Relaxed structures: amorphous Co49Fe40Hf11

A learned potential made each cell by melting and quenching, and DFT then relaxed it at 0 K.

A cell of the glass, with its volume free (Co48Fe39Hf11), relaxed in r2SCAN:
98
Lattice="10.6844 0 0 0 10.6844 0 0 0 10.6844" pbc="T T T"
Co 10.132 8.147 0.003
Fe 9.338 0.055 0.161
Hf 1.529 9.652 0.236
Co 7.602 1.931 0.341
Co 8.319 6.464 0.333
Fe 4.476 9.972 0.335
Co 6.741 10.375 0.275
Hf 0.264 5.492 0.439
Fe 5.072 2.032 0.628
Fe 10.025 2.918 0.561
Fe 3.818 7.634 0.693
Fe 7.253 4.204 0.821
Hf 2.346 3.052 0.924
Co 5.685 6.11 0.957
Fe 8.071 8.69 1.269
Co 2.798 5.654 1.497
Co 2.932 0.608 1.677
Fe 0.234 1.023 1.796
Co 1.241 7.651 1.762
Co 4.819 4.167 2.064
Co 10.124 9.459 2.201
Co 8.136 0.253 2.261
Co 9.043 4.897 2.306
Co 9.642 7.156 2.308
Fe 5.749 8.457 2.317
Co 7.295 6.673 2.514
Fe 3.346 9.105 2.458
Co 5.349 0.094 2.585
Fe 8.609 2.587 2.59
Co 6.323 2.304 2.668
Co 0.223 3.331 2.781
Fe 3.992 2.229 3.014
Co 4.607 6.263 3.109
Co 0.48 5.61 3.167
Co 1.756 1.719 3.448
Fe 6.98 4.579 3.455
Fe 1.316 9.936 3.464
Fe 2.385 7.021 3.61
Fe 2.596 4.384 3.758
Hf 8.233 8.689 4.128
Co 3.535 0.042 4.234
Co 0.163 7.95 4.199
Co 7.326 0.387 4.391
Hf 9.918 1.01 4.446
Co 4.366 8.419 4.418
Co 8.725 6.186 4.707
Co 7.345 2.684 4.847
Fe 9.363 3.928 4.756
Fe 4.89 4.082 4.768
Fe 5.341 1.421 4.856
Fe 6.096 6.618 4.868
Co 3.193 2.388 5.294
Co 0.921 3.055 5.25
Fe 3.611 6.125 5.463
Co 1.653 0.617 5.637
Fe 6.003 9.539 5.6
Hf 0.757 5.8 5.698
Hf 2.261 8.604 5.939
Co 10.674 9.637 6.031
Co 6.983 4.588 6.095
Co 9.764 7.592 6.625
Fe 8.561 2.493 6.823
Hf 8.362 10.173 6.81
Co 6.494 1.21 6.901
Co 4.802 2.851 6.934
Fe 2.677 4.244 6.88
Fe 4.652 7.874 6.87
Hf 4.026 0.235 6.96
Fe 8.979 5.231 7.025
Co 10.532 1.153 7.176
Co 10.637 3.62 7.211
Fe 5.017 5.263 7.294
Hf 7.136 7.236 7.266
Fe 2.01 2.053 7.574
Fe 2.683 6.627 7.71
Co 1.677 10.402 8.022
Co 0.79 8.166 8.257
Fe 5.979 9.462 8.299
Co 0.603 5.66 8.369
Hf 6.738 3.289 8.743
Co 10.179 10.069 8.783
Co 7.748 0.625 8.94
Co 9.339 6.83 8.901
Fe 3.378 8.874 8.856
Co 3.773 2.925 8.989
Fe 9.46 2.089 9.097
Fe 5.447 0.919 9.21
Fe 4.671 6.72 9.23
Co 0.971 3.464 9.295
Fe 9.156 4.457 9.327
Co 6.921 5.715 9.355
Fe 8.217 8.87 9.372
Fe 2.762 5.025 9.585
Co 3.155 0.807 9.699
Fe 0.852 1.243 9.901
Co 1.963 7.179 10.03
Co 4.874 4.379 10.391
Fe 6.22 8.044 10.423

A cell of the glass, with its volume free (Co50Fe41Hf11), relaxed in r2SCAN:
102
Lattice="10.825 0 0 0 10.825 0 0 0 10.825" pbc="T T T"
Co 2.545 5.148 0.028
Hf 4.912 6.263 0.025
Co 4.397 1.008 0.307
Co 10.034 4.425 0.449
Fe 0.201 0.075 0.548
Fe 7.58 5.369 0.456
Fe 4.145 9.013 0.644
Co 0.619 6.584 0.658
Co 5.723 3.612 0.862
Fe 0.856 2.655 0.984
Co 3.122 2.992 0.971
Co 1.523 8.825 1.101
Fe 9.409 1.996 1.189
Hf 6.877 1.157 1.324
Hf 7.247 8.251 1.325
Co 9.98 8.46 1.331
Co 2.887 6.958 1.564
Co 2.41 0.474 1.783
Co 8.02 3.767 2.029
Co 1.321 4.785 2.032
Co 9.098 10.519 2.002
Fe 9.318 6.073 2.175
Co 5.092 10.364 2.243
Co 4.981 7.58 2.419
Co 6.464 5.652 2.5
Co 4.492 1.947 2.551
Hf 3.925 4.828 2.706
Fe 0.077 1.225 2.854
Co 3.003 9.124 2.885
Fe 10.367 3.707 3.006
Fe 0.391 9.676 3.042
Co 2.134 2.587 3.136
Hf 1.017 7.144 3.281
Co 6.15 3.345 3.383
Fe 7.428 10.145 3.519
Fe 9.065 8.216 3.565
Hf 8.48 1.978 3.837
Co 6.829 7.387 3.994
Co 3.71 0.361 4.14
Fe 5.151 9.162 4.239
Fe 8.079 4.915 4.306
Fe 3.627 6.942 4.325
Co 1.494 0.288 4.384
Fe 5.919 0.975 4.376
Co 10.249 5.633 4.405
Co 1.838 4.697 4.485
Fe 9.655 10.498 4.774
Hf 3.922 2.97 5.118
Fe 5.798 5.352 5.175
Hf 0.529 2.527 5.397
Co 10.483 8.197 5.491
Hf 2.527 8.935 5.493
Co 6.709 3.118 5.622
Co 7.116 9.398 5.668
Fe 8.239 7.252 5.834
Co 8.984 3.44 5.955
Co 1.43 6.481 5.96
Fe 7.704 0.848 6.088
Co 5.228 7.643 6.051
Co 3.67 5.396 6.158
Fe 3.015 0.717 6.42
Fe 0.633 10.62 6.474
Fe 10.052 5.662 6.649
Co 4.966 10.074 6.601
Fe 5.455 1.596 7.01
Co 1.649 4.329 7.01
Fe 7.558 5.15 7.075
Co 9.659 1.328 7.326
Co 5.357 3.928 7.392
Hf 9.177 9.602 7.422
Co 3.051 7.32 7.551
Co 0.74 8.279 7.596
Fe 3.315 2.795 7.712
Co 1.271 1.72 7.83
Co 10.375 3.585 7.827
Fe 6.864 8.307 7.784
Fe 5.396 6.268 7.878
Co 7.785 2.683 7.988
Fe 2.445 9.785 8.059
Co 6.794 10.701 8.139
Co 9.093 7.173 8.223
Fe 3.324 5.237 8.636
Fe 4.23 0.434 8.795
Fe 4.639 8.676 8.796
Hf 0.574 5.982 8.962
Fe 0.226 10.786 8.99
Co 8.877 4.85 9.12
Fe 6.434 4.458 9.342
Fe 1.506 3.593 9.449
Fe 6.137 1.855 9.534
Co 7.097 6.91 9.547
Fe 8.513 0.699 9.719
Co 10.334 2.236 9.714
Fe 4.218 3.313 9.838
Fe 2.52 7.619 9.908
Fe 0.045 8.583 9.866
Co 8.439 9.137 9.923
Fe 2.18 1.452 10.034
Fe 6.105 10.025 10.25
Co 2.439 10.046 10.275
Co 8.011 3.057 10.492
Co 9.271 6.823 10.58

A cell of the glass, with its volume free (Co48Fe39Hf11), relaxed in r2SCAN:
98
Lattice="10.6976 0 0 0 10.6976 0 0 0 10.6976" pbc="T T T"
Fe 0.063 3.278 0.347
Fe 4.103 9.583 0.438
Fe 10.106 8.431 0.537
Co 3.548 1.173 0.555
Fe 9.467 5.75 0.566
Hf 5.223 6.963 0.723
Fe 5.867 2.867 0.804
Fe 7.868 7.618 0.765
Fe 2.985 3.452 0.864
Co 8.173 3.634 0.927
Co 1.04 5.377 1.051
Co 6.335 9.487 1.197
Co 1.41 1.486 1.475
Hf 2.081 7.828 1.494
Fe 7.412 1.065 1.681
Co 0.192 10.067 1.964
Fe 9.764 2.004 2.097
Co 3.344 5.514 2.146
Fe 5.033 0.657 2.198
Fe 8.576 9.739 2.283
Co 2.684 10.392 2.324
Fe 7.291 5.521 2.383
Co 9.874 4.617 2.572
Fe 4.517 8.768 2.723
Co 1.344 3.557 2.766
Fe 4.768 3.617 2.756
Co 6.84 7.959 2.918
Fe 7.693 3.165 3.163
Hf 9.6 7.315 3.192
Co 1.3 6.091 3.294
Co 3.185 1.823 3.352
Co 5.074 6.236 3.44
Co 1.371 9.033 3.645
Co 0.665 1.002 3.664
Co 6.5 10.275 3.662
Co 8.644 1.058 3.964
Co 10.155 3.175 4.343
Fe 5.861 1.778 4.374
Co 9.974 9.879 4.386
Co 4.13 10.472 4.355
Fe 6.074 4.326 4.746
Hf 3.213 4.45 4.721
Fe 8.619 4.98 4.702
Fe 6.988 6.603 4.835
Hf 2.983 7.502 4.787
Co 5.405 8.364 4.872
Fe 1.695 2.514 5.103
Fe 7.83 9.05 5.061
Co 0.307 5.324 5.167
Co 0.51 7.774 5.434
Co 7.956 2.932 5.539
Hf 1.98 10.389 5.749
Co 3.93 1.761 5.883
Fe 7.738 0.564 6.109
Co 4.819 6.096 6.051
Hf 10.267 1.565 6.293
Fe 5.503 10.287 6.33
Hf 8.898 7.148 6.545
Fe 10.06 9.561 6.659
Co 5.984 2.294 6.814
Co 6.312 7.794 6.92
Co 1.181 3.95 6.958
Fe 9.611 4.418 7.086
Co 4.026 8.421 7.064
Fe 4.308 3.833 7.307
Hf 6.927 4.995 7.42
Co 0.372 6.466 7.355
Fe 2.205 1.954 7.507
Hf 2.746 6.043 7.657
Co 1.625 8.584 7.722
Co 7.728 9.425 7.657
Co 8.299 2.461 7.778
Co 0.8 0.08 8.285
Co 9.146 0.404 8.388
Co 6.648 0.717 8.389
Hf 3.66 10.626 8.493
Fe 5.121 6.63 8.656
Co 10.604 2.496 8.782
Fe 9.956 8.785 8.898
Co 9.262 6.386 9.057
Co 7.365 7.536 9.101
Fe 5.67 9.109 9.141
Co 2.372 3.747 9.174
Fe 0.436 4.96 9.227
Fe 4.252 2.33 9.266
Fe 6.597 3.057 9.261
Co 8.857 4.056 9.404
Co 3.331 8.055 9.512
Fe 0.977 7.263 9.684
Co 1.778 1.594 9.886
Fe 4.797 4.557 9.908
Co 8.355 1.745 10.235
Fe 7.968 9.966 10.227
Co 7.082 5.379 10.341
Fe 1.587 9.73 10.282
Co 5.786 0.669 10.438
Fe 2.874 5.847 10.373
Fe 10.283 0.442 10.611

A cell of the glass, with its volume free (Co50Fe41Hf11), relaxed in r2SCAN:
102
Lattice="10.8289 0 0 0 10.8289 0 0 0 10.8289" pbc="T T T"
Co 4.32 4.491 0.03
Hf 0.895 5.21 0.181
Co 3.975 10.089 0.153
Co 9.166 3.076 0.393
Co 5.008 6.951 0.517
Fe 10.754 8.193 0.648
Fe 6.225 9.331 0.657
Hf 2.573 8.071 0.754
Hf 8.743 5.706 0.888
Fe 8.617 9.021 0.873
Co 2.58 3.303 0.951
Hf 7.879 0.888 1.121
Co 1.485 10.54 1.321
Fe 3.466 1.181 1.407
Hf 0.404 2.099 1.486
Fe 6.002 5.025 1.498
Co 5.523 2.476 1.597
Fe 3.215 5.754 1.724
Co 6.965 7.423 1.755
Co 7.654 3.514 2.185
Fe 5.425 0.092 2.306
Fe 9.922 10.391 2.344
Fe 0.646 6.538 2.442
Co 4.862 8.606 2.574
Co 9.983 4.316 2.676
Fe 3.887 3.785 2.832
Co 9.215 1.99 3.05
Fe 0.965 8.924 3.013
Co 7.416 9.809 2.976
Fe 1.517 4.421 3.112
Co 2.287 1.988 3.203
Co 5.071 6.279 3.192
Co 7.584 5.684 3.33
Hf 9.282 7.813 3.258
Fe 3.162 10.184 3.282
Co 2.675 7.3 3.401
Fe 6.905 1.648 3.562
Fe 0.714 0.324 3.853
Co 5.861 3.882 3.894
Fe 4.542 1.626 4.044
Fe 6.662 7.825 4.082
Fe 10.182 5.555 4.62
Co 9.223 0.667 4.835
Hf 0.193 2.792 4.803
Co 5.574 10.021 4.78
Co 3.614 5.497 4.947
Fe 0.961 7.363 4.984
Fe 4.267 7.846 4.992
Hf 8.133 3.907 5.068
Co 2.99 3.251 5.21
Co 10.313 9.278 5.191
Co 2.377 1.035 5.404
Co 6.12 5.84 5.423
Co 2.152 9.441 5.365
Co 7.929 9.452 5.411
Co 8.435 6.901 5.603
Fe 1.31 5.047 5.854
Hf 7.072 1.259 6.125
Co 0.299 0.424 6.239
Fe 5.203 3.586 6.179
Co 4.484 0.673 6.288
Fe 6.302 8.099 6.469
Co 4.139 9.23 6.821
Co 9.526 2.242 6.942
Co 9.816 4.603 6.977
Co 2.341 7.019 6.997
Fe 10.436 6.97 6.977
Co 9.073 10.517 7.25
Co 1.162 2.73 7.319
Co 3.071 4.595 7.269
Fe 4.709 6.343 7.265
Co 0.662 9.083 7.364
Co 2.203 0.095 7.611
Fe 3.413 2.217 7.681
Fe 7.147 3.706 7.675
Fe 7.525 6.096 7.696
Co 8.321 8.376 7.672
Co 6.414 10.265 7.67
Co 5.733 1.885 8.258
Fe 0.898 5.166 8.293
Co 0.019 0.562 8.55
Fe 4.902 4.119 8.63
Fe 4.21 0.004 8.718
Co 2.919 8.651 8.668
Hf 8.328 1.585 9.027
Hf 5.426 8.288 9.134
Fe 8.918 4.338 9.231
Co 9.701 6.502 9.21
Fe 1.026 7.445 9.206
Co 9.981 8.971 9.298
Fe 0.041 2.8 9.447
Fe 2.475 3.657 9.437
Fe 3.3 6.163 9.424
Fe 7.815 9.921 9.598
Co 6.289 5.643 9.699
Co 1.384 9.817 9.847
Fe 2.034 1.234 9.882
Fe 7.737 7.497 10.04
Fe 5.948 0.552 10.243
Co 4.233 2.158 10.156
Fe 6.74 3.346 10.487
Co 10.215 0.094 10.778
